Relaxed structures from a DFT study of interstitial H in amorphous Ga-Zn oxide (Ga:Zn = 2:1)

They can include metastable forms and reference structures, such as a clean host or a free molecule. Learned potentials proposed many of the starting structures, and made any amorphous part.

A periodic cell (Ga48HO96Zn24, charge +1), relaxed in HSE06:
169
Lattice="12.7984 0 0 0 12.7984 0 0 0 12.7984" pbc="T T T"
O 0.523 0.472 0.039
Ga 6.71 0.526 0.099
Ga 12.554 4.777 0.102
O 7.673 9.278 0.197
O 10.431 1.412 0.422
O 6.598 4.211 0.436
O 5.286 11.071 0.839
O 9.68 4.084 0.887
O 9.007 6.609 0.866
Zn 12.558 7.955 0.86
Ga 9.754 12.553 0.894
Ga 3.533 1.417 0.98
O 5.405 1.486 1.082
Zn 3.049 4.626 1.111
Ga 4.585 7.508 1.063
O 12.299 3.15 1.162
Zn 7.189 5.932 1.214
O 7.919 12.614 1.32
Zn 9.089 8.539 1.392
O 12.085 6.021 1.518
Ga 6.52 9.918 1.512
O 2.525 2.829 1.582
Ga 10.552 2.729 1.704
O 10.98 8.974 1.694
Zn 1.016 12.483 1.795
O 2.885 0.016 1.914
Ga 6.076 3.049 1.861
O 3.894 6.122 2.02
Zn 10.259 5.618 2.067
O 7.785 2.582 2.177
O 1.067 7.84 2.33
O 5.654 8.448 2.266
Ga 0.907 2.842 2.396
Zn 4.106 11.498 2.365
O 10.808 12.152 2.361
O 0.581 10.704 2.484
Ga 11.556 10.508 2.603
O 7.572 10.45 2.942
O 0.473 1.178 2.951
O 4.81 3.727 2.986
O 6.714 5.78 3.047
O 3.455 9.782 3.006
Ga 7.229 12.256 3.041
Ga 0.48 6.26 3.141
Ga 1.677 9.353 3.146
O 0.669 4.386 3.332
O 10.319 2.269 3.417
O 8.72 8.033 3.389
O 5.458 12.314 3.529
Ga 4.919 5.658 3.551
Zn 11.491 0.733 3.736
Zn 10.629 8.158 3.695
Ga 8.502 2.3 3.829
O 9.602 5.302 3.872
Ga 4.767 8.912 3.951
Ga 8.089 6.363 4.073
O 8.194 0.473 4.169
O 11.836 6.827 4.228
O 11.126 9.895 4.272
O 4.558 7.24 4.607
Zn 1.517 1.018 4.724
Ga 4.081 3.179 4.651
O 1.596 6.177 4.732
Zn 7.648 9.232 4.673
O 2.291 2.856 4.803
Ga 4.552 0.012 5.037
O 1.752 9.167 4.982
O 2.768 12.382 4.951
O 7.818 3.331 5.127
O 5.129 1.796 5.22
Ga 1.194 4.383 5.24
Ga 10.946 5.514 5.155
O 5.822 9.786 5.153
O 4.499 4.864 5.263
O 12.516 0.897 5.354
O 7.567 7.099 5.629
O 12.131 4.284 5.78
Zn 8.492 12.38 5.824
Ga 1.503 7.613 5.869
Zn 1.978 10.893 5.895
Ga 11.19 10.368 6.022
O 10.364 12.007 6.083
Ga 6.749 2.409 6.206
Ga 4.305 6.425 6.28
O 10.194 6.351 6.646
O 0.099 10.643 6.598
O 7.879 10.633 6.572
O 5.057 12.287 6.712
Ga 11.547 0.419 6.756
Ga 5.97 10.693 6.886
O 7.682 0.965 6.953
O 1.869 4.486 7.045
Ga 8.377 6.516 7.131
O 2.853 7.175 7.083
O 10.384 9.178 7.105
O 0.227 7.321 7.182
O 10.515 1.822 7.337
Zn 11.475 3.458 7.348
Ga 11.286 7.661 7.479
O 5.713 2.966 7.582
O 2.875 1.549 7.657
O 5.503 6.395 7.685
Zn 4.883 1.191 7.783
O 4.984 9.351 7.831
O 2.399 10.921 7.874
H 2.472 0.798 8.117
Zn 1.536 6.126 8.131
Ga 8.995 1.272 8.196
Ga 2.046 3.127 8.195
O 8.042 5.057 8.162
O 12.629 12.761 8.155
O 7.91 7.904 8.329
Ga 0.591 11.056 8.312
Zn 6.07 4.663 8.431
Ga 8.414 10.948 8.39
Ga 6.031 7.953 8.511
O 0.226 2.846 8.693
O 6.637 11.319 8.688
Ga 3.599 10.046 8.912
O 9.443 12.407 8.875
O 10.806 4.372 8.979
O 10.937 7.545 9.291
O 8.417 2.482 9.377
Ga 9.026 4.199 9.441
Ga 0.102 1.15 9.489
Ga 9.281 8.258 9.593
O 5.249 1.06 9.747
O 2.77 3.474 9.835
O 0.813 5.587 9.868
O 8.904 10.006 9.912
O 0.081 10.498 9.923
Ga 12.323 4.218 9.959
O 2.64 8.817 9.988
O 1.749 0.647 10.056
Ga 5.736 12.081 10.07
Zn 6.674 2.365 10.256
O 6.109 4.223 10.306
O 5.652 8.161 10.29
O 4.286 11.014 10.335
Zn 3.559 1.874 10.54
Zn 10.453 12.186 10.522
Zn 12.351 7.099 10.576
O 11.545 0.951 10.66
O 3.819 6.037 10.792
Ga 3.913 7.82 10.904
Ga 2.489 4.788 11.131
O 8.75 7.372 11.091
Ga 1.209 9.635 11.052
O 8.806 4.527 11.262
O 12.56 3.335 11.517
O 6.802 12.06 11.549
Ga 5.312 4.962 11.743
O 11.412 5.751 11.694
Zn 6.988 7.89 11.668
Zn 8.216 10.698 11.67
Ga 1.847 12.661 11.709
O 0.299 8.29 11.86
O 7.552 1.89 11.992
Ga 9.622 6.016 11.972
O 3.429 0.762 12.079
O 2.06 10.889 12.107
O 9.877 11.518 12.211
Ga 12.065 1.698 12.299
O 3.899 3.926 12.275
Zn 4.009 10.553 12.272
O 3.835 8.558 12.59
Ga 8.237 3.405 12.698
O 1.532 5.189 12.672
O 5.862 6.624 12.704

A periodic cell (Ga48HO96Zn24, charge +1), relaxed in r2SCAN:
169
Lattice="12.7984 0 0 0 12.7984 0 0 0 12.7984" pbc="T T T"
Ga 6.652 0.409 0.072
Ga 8.206 3.312 0.051
Ga 12.506 4.752 0.128
O 7.682 9.283 0.173
O 10.427 1.41 0.397
O 6.54 4.202 0.443
O 5.323 11.17 0.779
Ga 9.777 12.519 0.82
Ga 3.496 1.408 0.906
O 9.706 4.088 0.912
O 8.967 6.589 0.943
Zn 12.518 7.935 0.864
O 5.373 1.435 1.079
Zn 2.999 4.611 1.128
Ga 4.547 7.524 1.071
O 12.334 3.153 1.193
Zn 7.145 5.924 1.246
O 7.939 12.607 1.279
Zn 9.034 8.526 1.424
Ga 6.507 9.947 1.46
O 2.539 2.803 1.626
O 12.054 6.01 1.551
Ga 10.611 2.713 1.695
O 10.928 8.934 1.718
Zn 0.966 12.443 1.671
O 2.852 12.701 1.668
Ga 6.007 3.015 1.858
O 3.869 6.112 2.014
O 7.764 2.627 2.124
Zn 10.236 5.604 2.145
O 5.653 8.476 2.242
O 1.056 7.816 2.309
Zn 4.087 11.501 2.344
O 10.799 12.14 2.336
Ga 0.909 2.798 2.43
O 0.55 10.681 2.439
Ga 11.521 10.485 2.604
O 0.491 1.094 2.915
O 7.587 10.481 2.879
O 4.79 3.712 3.019
O 3.45 9.772 2.955
Ga 7.214 12.288 2.992
O 6.674 5.786 3.067
Ga 1.667 9.343 3.111
Ga 0.466 6.24 3.154
O 10.309 2.249 3.401
O 0.667 4.354 3.367
O 8.645 8.048 3.509
O 5.435 12.3 3.504
Ga 4.882 5.651 3.576
Zn 11.488 0.701 3.731
Zn 10.57 8.119 3.691
Ga 8.492 2.334 3.795
O 9.573 5.327 3.942
Ga 4.756 8.91 3.943
O 8.113 0.525 4.151
Ga 8.017 6.348 4.16
O 11.833 6.854 4.244
O 11.099 9.848 4.281
O 4.513 7.245 4.62
Zn 7.678 9.423 4.614
Zn 1.528 0.989 4.728
Ga 4.087 3.155 4.698
O 2.293 2.829 4.85
O 1.57 6.177 4.752
O 2.78 12.353 4.915
O 1.757 9.168 4.951
O 7.797 3.323 5.122
O 5.808 9.806 5.127
Ga 4.575 12.767 5.062
O 5.138 1.757 5.239
Ga 10.924 5.589 5.219
O 12.527 1.143 5.33
Ga 1.184 4.369 5.266
O 4.461 4.862 5.29
O 12.11 4.357 5.835
O 7.369 6.823 5.751
O 10.422 12.134 5.771
Zn 8.494 12.41 5.784
Ga 1.456 7.636 5.868
Zn 1.979 10.877 5.882
Ga 11.178 10.461 5.984
Ga 6.775 2.36 6.227
Ga 4.281 6.426 6.314
O 7.946 10.589 6.383
Ga 11.514 0.523 6.647
O 0.093 10.62 6.572
O 10.139 6.521 6.655
O 5.078 12.246 6.749
Ga 6.031 10.658 6.881
O 7.705 0.915 6.991
O 1.843 4.488 7.076
O 2.8 7.185 7.095
Ga 8.327 6.438 7.207
O 0.156 7.406 7.19
O 10.462 1.855 7.324
Zn 11.454 3.463 7.35
O 10.338 9.442 7.268
Ga 11.222 7.821 7.524
O 5.707 2.947 7.571
Zn 4.847 1.183 7.821
O 2.862 1.502 7.776
O 5.406 6.35 7.794
O 4.966 9.325 7.799
O 2.351 10.873 7.86
O 12.526 12.763 8.041
Zn 1.467 6.145 8.122
Ga 2.061 3.112 8.217
Ga 8.674 10.701 8.228
Ga 9.047 1.123 8.251
O 7.996 5.034 8.326
Ga 0.562 11.124 8.295
O 7.888 7.907 8.35
H 2.51 0.882 8.473
Zn 6.016 4.604 8.485
Ga 5.995 7.938 8.529
O 6.845 11.139 8.613
O 0.209 2.845 8.693
O 9.632 12.226 8.724
Ga 3.591 10.044 8.887
O 10.793 4.401 8.983
O 10.91 7.534 9.317
Ga 0.028 1.117 9.406
O 8.512 2.379 9.422
Ga 9.052 4.121 9.514
O 5.391 0.996 9.72
Ga 9.228 8.149 9.69
O 1.631 0.4 9.835
O 2.731 3.51 9.867
Ga 12.317 4.201 9.948
O 0.786 5.607 9.892
O 9.059 9.939 9.927
O 12.69 10.581 9.912
Ga 5.886 11.994 9.94
O 2.575 8.858 9.992
Zn 6.806 2.249 10.283
O 5.82 3.967 10.332
O 5.613 8.168 10.309
O 4.379 10.998 10.266
Zn 10.81 11.765 10.374
O 11.475 0.841 10.573
Zn 12.305 7.103 10.619
Zn 4.052 2.368 10.738
O 3.785 6.068 10.876
Ga 3.858 7.864 10.921
Ga 1.126 9.722 11.03
Ga 2.403 4.851 11.112
O 8.662 7.249 11.144
O 8.722 4.434 11.328
O 12.461 3.318 11.518
O 6.882 11.995 11.477
Zn 8.323 10.694 11.613
Ga 1.914 12.774 11.568
O 11.365 5.763 11.737
Zn 6.936 7.914 11.697
Ga 5.292 4.959 11.794
O 3.429 0.971 11.924
O 0.24 8.358 11.859
O 2.084 10.974 11.988
O 7.524 1.83 12.057
Ga 9.563 5.913 12.061
Ga 12.001 1.62 12.18
Zn 4.021 10.618 12.214
O 10.004 11.455 12.167
O 3.862 3.893 12.282
O 3.834 8.623 12.606
O 0.552 0.506 12.728
O 1.487 5.187 12.691
O 5.834 6.62 12.721

A periodic cell (Ga48HO96Zn24, charge +1), relaxed in HSE06:
169
Lattice="12.7984 0 0 0 12.7984 0 0 0 12.7984" pbc="T T T"
Ga 6.725 0.521 0.106
Ga 12.546 4.776 0.103
O 7.667 9.269 0.201
O 10.442 1.401 0.438
O 6.59 4.203 0.427
O 5.279 11.058 0.847
O 9.7 4.078 0.888
O 8.997 6.598 0.865
Zn 12.563 7.941 0.861
Ga 9.751 12.547 0.897
Ga 3.521 1.377 0.963
O 5.398 1.475 1.059
Zn 3.05 4.58 1.069
Ga 4.576 7.496 1.063
O 12.308 3.139 1.161
Zn 7.181 5.925 1.214
O 7.917 12.602 1.332
Zn 9.083 8.529 1.397
O 12.084 6.006 1.521
Ga 6.508 9.901 1.516
O 2.536 2.8 1.584
Ga 10.566 2.721 1.713
O 10.975 8.954 1.682
Zn 1.002 12.457 1.722
Ga 6.067 3.035 1.852
O 2.876 12.757 1.851
O 3.9 6.08 1.983
Zn 10.256 5.615 2.07
O 7.783 2.584 2.16
O 1.067 7.815 2.335
O 5.65 8.425 2.27
Ga 0.913 2.814 2.393
O 0.583 10.681 2.446
Zn 4.096 11.472 2.381
O 10.808 12.129 2.353
Ga 11.561 10.486 2.586
O 0.476 1.14 2.923
O 4.802 3.709 2.975
O 6.705 5.763 3.044
O 3.448 9.751 3
O 7.558 10.429 2.95
Ga 7.214 12.236 3.045
Ga 0.478 6.234 3.144
Ga 1.667 9.337 3.143
O 0.674 4.359 3.329
O 10.311 2.249 3.419
O 8.716 8.017 3.392
Ga 4.908 5.635 3.537
O 5.444 12.297 3.534
Zn 11.491 0.707 3.719
Zn 10.624 8.144 3.701
Ga 8.491 2.29 3.82
O 9.591 5.282 3.869
Ga 4.756 8.893 3.955
Ga 8.081 6.345 4.071
O 8.168 0.467 4.165
O 11.826 6.801 4.221
O 11.161 9.87 4.258
Ga 4.062 3.159 4.634
O 4.543 7.215 4.595
Zn 1.508 0.977 4.707
O 1.588 6.148 4.735
Zn 7.627 9.204 4.68
O 2.278 2.82 4.804
O 2.762 12.346 4.919
O 1.743 9.147 4.979
Ga 4.537 12.795 5.045
O 7.784 3.317 5.11
O 5.108 1.779 5.197
Ga 1.185 4.352 5.241
O 4.483 4.842 5.249
Ga 10.935 5.494 5.152
O 5.804 9.769 5.161
O 12.51 0.886 5.343
O 7.554 7.087 5.624
O 12.124 4.265 5.771
Zn 8.461 12.365 5.819
Ga 1.496 7.594 5.863
Zn 1.97 10.877 5.901
Ga 11.194 10.36 6.006
O 10.336 11.988 6.021
Ga 6.709 2.386 6.183
Ga 4.297 6.399 6.27
O 10.182 6.327 6.643
O 7.846 10.634 6.594
O 0.095 10.654 6.587
Ga 11.502 0.403 6.714
O 5.035 12.291 6.725
O 7.654 0.959 6.939
Ga 5.941 10.695 6.896
O 1.852 4.435 7.053
Ga 8.368 6.51 7.128
O 2.843 7.143 7.076
O 10.376 9.148 7.054
O 0.216 7.285 7.171
O 10.482 1.828 7.274
Zn 11.476 3.441 7.342
Ga 11.279 7.646 7.463
O 5.679 2.958 7.559
O 5.492 6.379 7.68
Zn 4.832 1.198 7.837
O 2.836 1.471 7.777
O 4.971 9.346 7.841
O 2.379 10.891 7.868
Zn 1.521 6.087 8.106
Ga 8.977 1.287 8.158
Ga 2.044 3.079 8.215
O 8.029 5.063 8.179
O 12.44 12.689 8.181
O 7.897 7.9 8.319
Ga 0.574 11.065 8.319
Zn 6.064 4.638 8.419
Ga 8.358 10.972 8.408
H 2.494 0.85 8.465
Ga 6.018 7.942 8.501
O 0.205 2.819 8.697
O 6.588 11.344 8.705
Ga 3.589 10.056 8.92
O 9.391 12.429 8.869
O 10.817 4.388 8.966
O 10.921 7.545 9.277
O 8.456 2.497 9.365
Ga 9.044 4.218 9.441
Ga 0.024 1.107 9.459
Ga 9.267 8.267 9.579
O 5.282 1.117 9.797
O 2.733 3.502 9.849
O 1.638 0.463 9.918
Ga 12.324 4.2 9.949
O 0.817 5.585 9.875
O 8.866 10.007 9.906
O 0.057 10.389 9.882
O 2.652 8.813 9.995
Ga 5.704 12.118 10.095
Zn 6.757 2.353 10.266
O 6.042 4.17 10.296
O 5.656 8.138 10.286
O 4.27 11.029 10.346
Zn 10.379 12.251 10.522
Zn 12.321 7.133 10.577
O 11.48 1.006 10.659
Zn 3.866 2.257 10.802
O 3.807 6.043 10.854
Ga 3.921 7.832 10.913
Ga 1.211 9.637 11.049
Ga 2.4 4.861 11.071
O 8.752 7.38 11.085
O 8.788 4.533 11.264
O 12.549 3.354 11.523
O 6.793 12.061 11.558
Ga 1.872 12.695 11.616
Ga 5.308 4.972 11.74
O 11.408 5.771 11.697
Zn 6.991 7.889 11.666
Zn 8.199 10.689 11.674
O 0.326 8.275 11.87
O 3.401 0.852 12.016
O 7.593 1.879 12.009
Ga 9.617 6.021 11.969
O 2.053 10.919 12.082
O 3.919 3.85 12.216
O 9.855 11.528 12.201
Ga 12.065 1.704 12.294
Zn 3.987 10.561 12.287
O 3.839 8.563 12.6
Ga 8.247 3.404 12.724
O 1.537 5.175 12.675
O 5.862 6.617 12.698
O 0.546 0.488 12.777

A periodic cell (Ga48HO96Zn24, charge +1), relaxed in r2SCAN:
169
Lattice="12.7984 0 0 0 12.7984 0 0 0 12.7984" pbc="T T T"
Ga 6.599 0.486 0.034
O 7.69 9.332 0.044
O 0.484 0.401 0.057
Ga 8.257 3.302 0.094
Ga 12.624 4.731 0.131
O 10.416 1.468 0.414
O 6.619 4.258 0.466
Zn 9.32 8.59 0.729
Zn 12.599 7.897 0.823
O 5.352 11.095 0.755
Ga 9.749 12.568 0.806
Ga 3.473 1.415 0.973
O 9.738 4.083 1.013
O 9.063 6.631 0.968
Ga 4.594 7.54 1.05
O 5.352 1.453 1.115
O 12.411 3.128 1.198
Zn 3.046 4.605 1.185
O 7.891 12.66 1.222
Zn 7.235 5.988 1.327
Ga 6.577 9.901 1.435
O 12.092 6.008 1.494
O 2.47 2.807 1.636
O 10.929 8.914 1.651
Ga 10.712 2.71 1.77
Ga 5.973 3.073 1.797
O 2.818 12.759 1.835
Zn 0.931 12.521 1.901
O 3.876 6.176 2.023
O 7.731 2.638 2.101
Zn 10.287 5.628 2.216
O 5.717 8.455 2.245
Zn 4.072 11.465 2.235
O 1.07 7.825 2.298
O 10.708 12.094 2.282
O 0.542 10.671 2.419
Ga 11.509 10.504 2.53
Ga 0.947 2.774 2.643
O 7.626 10.509 2.829
O 4.718 3.757 2.93
O 3.472 9.743 2.905
Ga 7.157 12.292 2.9
O 0.245 1.146 2.958
O 6.706 5.615 3.109
Ga 0.423 6.271 3.127
Ga 1.675 9.358 3.079
O 0.516 4.393 3.412
O 5.403 12.275 3.434
O 10.305 2.201 3.459
Ga 4.888 5.708 3.545
Zn 10.417 8.181 3.642
Ga 8.496 2.212 3.688
Ga 4.794 8.942 3.924
O 9.616 5.127 3.976
O 8.027 0.499 4.119
Zn 11.558 0.804 4.079
O 11.688 6.851 4.082
O 8.584 8.131 4.085
O 11.109 9.87 4.218
Ga 7.824 5.102 4.462
Ga 4.025 3.206 4.597
O 4.582 7.281 4.625
Zn 7.654 9.684 4.633
O 2.224 2.939 4.688
O 1.51 6.255 4.729
H 8.264 7.428 4.707
O 1.776 9.23 4.921
O 7.683 3.305 4.965
O 2.766 12.48 4.965
Ga 4.57 12.794 4.973
O 5.118 1.814 5.103
O 5.773 9.913 5.124
O 4.491 4.878 5.245
Ga 10.919 5.644 5.223
Ga 1.127 4.457 5.277
O 10.581 12.318 5.642
Zn 1.789 1.212 5.672
O 12.692 1.366 5.655
O 7.509 6.349 5.709
Zn 8.619 12.484 5.731
Zn 2.02 10.942 5.811
O 12.099 4.46 5.916
Ga 1.492 7.711 5.852
Ga 11.225 10.555 5.879
Ga 6.643 2.34 6.174
Ga 4.278 6.43 6.292
O 7.96 10.732 6.373
O 0.117 10.832 6.475
O 10.199 6.633 6.647
O 5.1 12.367 6.683
Ga 11.613 0.556 6.832
O 7.756 1.03 6.835
Ga 6.009 10.77 6.87
O 1.844 4.596 7.045
O 2.825 7.236 7.068
Ga 8.439 6.381 7.24
O 0.184 7.565 7.165
O 10.388 9.603 7.226
O 2.743 1.692 7.381
O 10.462 1.882 7.36
Zn 11.494 3.476 7.396
O 5.669 2.988 7.537
Ga 11.249 7.963 7.503
Zn 4.592 1.276 7.728
O 5.441 6.372 7.731
O 5.038 9.353 7.77
O 2.395 10.82 7.784
Zn 1.453 6.23 8.112
Ga 8.969 1.237 8.198
Ga 2.063 3.179 8.153
Ga 8.657 10.771 8.199
O 8.075 4.966 8.306
O 7.936 7.86 8.311
Ga 0.61 11.056 8.252
O 12.527 12.712 8.26
Zn 6.061 4.646 8.453
Ga 6.039 7.942 8.476
O 6.827 11.268 8.568
O 0.238 2.868 8.703
O 9.57 12.332 8.677
Ga 3.602 9.981 8.835
O 10.776 4.336 9.054
O 10.923 7.607 9.279
Ga 0.173 1.172 9.502
O 8.386 2.352 9.462
O 5.218 1.03 9.623
Ga 9.03 4.063 9.581
Ga 9.247 8.179 9.685
O 2.792 3.426 9.839
O 0.759 5.639 9.816
O 0.091 10.378 9.82
O 2.672 8.748 9.938
O 8.922 9.953 9.863
Ga 5.79 12.059 9.864
Ga 12.333 4.228 9.989
O 1.766 0.573 10.095
O 4.356 10.976 10.207
Zn 6.601 2.328 10.289
O 6.11 4.199 10.32
O 5.686 8.126 10.264
Zn 3.472 1.702 10.415
Zn 10.521 12.209 10.4
O 11.565 0.99 10.648
Zn 12.333 7.081 10.555
O 3.884 5.985 10.852
Ga 3.939 7.773 10.883
Ga 1.234 9.589 10.988
Ga 2.596 4.687 11.196
O 8.838 7.35 11.256
O 8.808 4.42 11.392
O 6.766 12.098 11.412
O 12.654 3.317 11.529
Zn 8.184 10.795 11.494
Zn 6.984 7.847 11.646
O 11.445 5.698 11.699
Ga 5.385 4.929 11.812
O 0.276 8.289 11.833
Ga 1.842 12.614 11.775
O 7.452 1.906 12.033
O 2.121 10.826 12.033
O 3.449 0.73 12.072
Ga 9.668 5.869 12.105
O 9.858 11.561 12.082
Zn 4.087 10.573 12.15
Ga 12.093 1.692 12.313
O 3.962 3.892 12.382
O 3.892 8.583 12.544
O 1.591 5.2 12.675
O 5.921 6.642 12.763

A periodic cell (Ga48HO96Zn24, charge +1), relaxed in HSE06:
169
Lattice="12.7984 0 0 0 12.7984 0 0 0 12.7984" pbc="T T T"
Ga 6.62 0.523 0.04
O 0.484 0.414 0.071
Ga 8.261 3.326 0.074
Ga 12.616 4.734 0.121
O 7.684 9.332 0.056
O 10.415 1.455 0.412
O 6.625 4.258 0.464
Zn 9.328 8.584 0.713
Zn 12.611 7.894 0.825
O 5.325 11.047 0.774
Ga 9.74 12.558 0.787
O 9.064 6.626 0.944
Ga 3.473 1.405 0.977
O 9.728 4.066 1.014
Ga 4.601 7.527 1.047
O 5.352 1.467 1.095
O 12.392 3.123 1.195
Zn 3.046 4.601 1.185
O 7.883 12.65 1.221
Zn 7.239 5.983 1.323
Ga 6.569 9.889 1.445
O 12.102 5.997 1.489
O 2.48 2.799 1.64
O 10.935 8.905 1.637
Ga 10.693 2.693 1.761
Ga 5.978 3.075 1.792
O 2.82 12.753 1.834
Zn 0.93 12.529 1.92
O 3.887 6.169 2.022
O 7.723 2.624 2.102
Zn 10.292 5.62 2.192
O 5.707 8.443 2.248
O 10.705 12.056 2.224
O 1.073 7.82 2.308
Zn 4.069 11.459 2.252
O 0.557 10.661 2.392
Ga 11.527 10.497 2.493
Ga 0.939 2.78 2.607
O 7.6 10.501 2.845
O 4.73 3.758 2.928
O 3.465 9.743 2.942
Ga 7.157 12.283 2.9
O 0.263 1.161 2.989
O 6.712 5.615 3.106
Ga 0.423 6.267 3.126
Ga 1.668 9.355 3.088
O 0.559 4.394 3.392
O 5.406 12.292 3.43
O 10.296 2.198 3.454
Ga 4.899 5.709 3.54
Ga 8.488 2.196 3.683
Zn 10.444 8.205 3.668
Ga 4.796 8.935 3.925
O 9.618 5.113 3.956
O 8.037 0.481 4.113
O 11.675 6.824 4.063
O 8.614 8.15 4.132
Zn 11.601 0.913 4.157
O 11.176 9.882 4.191
Ga 7.836 5.098 4.449
Ga 4.031 3.217 4.59
O 4.593 7.278 4.622
O 2.242 2.948 4.715
O 1.502 6.249 4.727
H 8.291 7.434 4.732
Zn 7.643 9.68 4.659
O 1.742 9.231 4.93
Ga 4.569 0.016 4.96
O 7.687 3.303 4.952
O 2.775 12.49 4.97
O 5.121 1.828 5.097
O 5.764 9.906 5.133
O 4.5 4.884 5.234
Ga 10.921 5.613 5.204
Ga 1.135 4.453 5.271
Zn 1.81 1.225 5.687
O 12.708 1.367 5.733
O 7.538 6.339 5.698
O 10.589 12.299 5.664
Zn 8.637 12.48 5.733
Ga 1.51 7.699 5.848
Zn 2.034 10.945 5.814
O 12.1 4.422 5.879
Ga 11.27 10.541 5.861
Ga 6.647 2.345 6.158
Ga 4.295 6.428 6.283
O 7.93 10.748 6.427
O 0.137 10.929 6.469
O 10.22 6.57 6.651
O 5.096 12.385 6.662
O 7.77 1.047 6.814
Ga 11.62 0.505 6.866
Ga 5.973 10.784 6.868
O 1.829 4.585 7.05
O 2.842 7.222 7.052
O 10.459 9.532 7.143
Ga 8.455 6.372 7.231
O 0.206 7.534 7.154
O 2.747 1.695 7.411
O 10.481 1.858 7.36
Zn 11.519 3.45 7.384
O 5.69 2.986 7.53
Ga 11.271 7.921 7.477
Zn 4.603 1.288 7.726
O 5.455 6.375 7.718
O 5.048 9.36 7.79
O 2.405 10.812 7.792
Zn 1.454 6.221 8.104
Ga 8.966 1.273 8.18
Ga 2.058 3.181 8.163
O 8.086 4.969 8.304
O 7.938 7.843 8.299
Ga 8.524 10.869 8.259
Ga 0.621 11.052 8.255
O 12.483 12.679 8.327
Zn 6.078 4.647 8.448
Ga 6.048 7.936 8.47
O 6.736 11.34 8.586
O 0.242 2.856 8.715
O 9.514 12.366 8.7
Ga 3.604 9.976 8.849
O 10.788 4.316 9.045
O 10.915 7.617 9.26
Ga 0.166 1.17 9.517
O 8.386 2.372 9.452
O 5.191 1.058 9.64
Ga 9.044 4.073 9.573
Ga 9.248 8.208 9.647
O 0.741 5.641 9.806
O 8.841 9.961 9.841
O 0.116 10.313 9.789
O 2.769 3.431 9.852
O 2.689 8.739 9.945
Ga 5.726 12.093 9.913
Ga 12.339 4.224 9.985
O 1.747 0.56 10.112
O 4.329 10.973 10.23
Zn 6.604 2.345 10.281
O 6.111 4.212 10.32
O 5.691 8.113 10.255
Zn 3.438 1.699 10.421
Zn 10.489 12.265 10.402
Zn 12.322 7.086 10.543
O 11.566 1.009 10.667
O 3.886 5.98 10.853
Ga 3.951 7.763 10.88
Ga 1.241 9.569 10.988
Ga 2.607 4.685 11.207
O 8.854 7.391 11.235
O 8.813 4.446 11.378
O 6.73 12.117 11.437
O 12.631 3.327 11.534
Zn 8.145 10.8 11.509
Zn 6.992 7.85 11.64
O 11.438 5.711 11.7
Ga 5.387 4.935 11.808
O 0.281 8.277 11.831
Ga 1.83 12.607 11.792
O 7.471 1.923 12.024
O 2.099 10.82 12.034
O 3.424 0.735 12.079
Ga 9.665 5.903 12.072
O 9.821 11.573 12.053
Zn 4.059 10.546 12.171
Ga 12.093 1.7 12.327
O 3.972 3.904 12.385
O 3.889 8.555 12.543
O 1.588 5.178 12.673
O 5.929 6.64 12.757
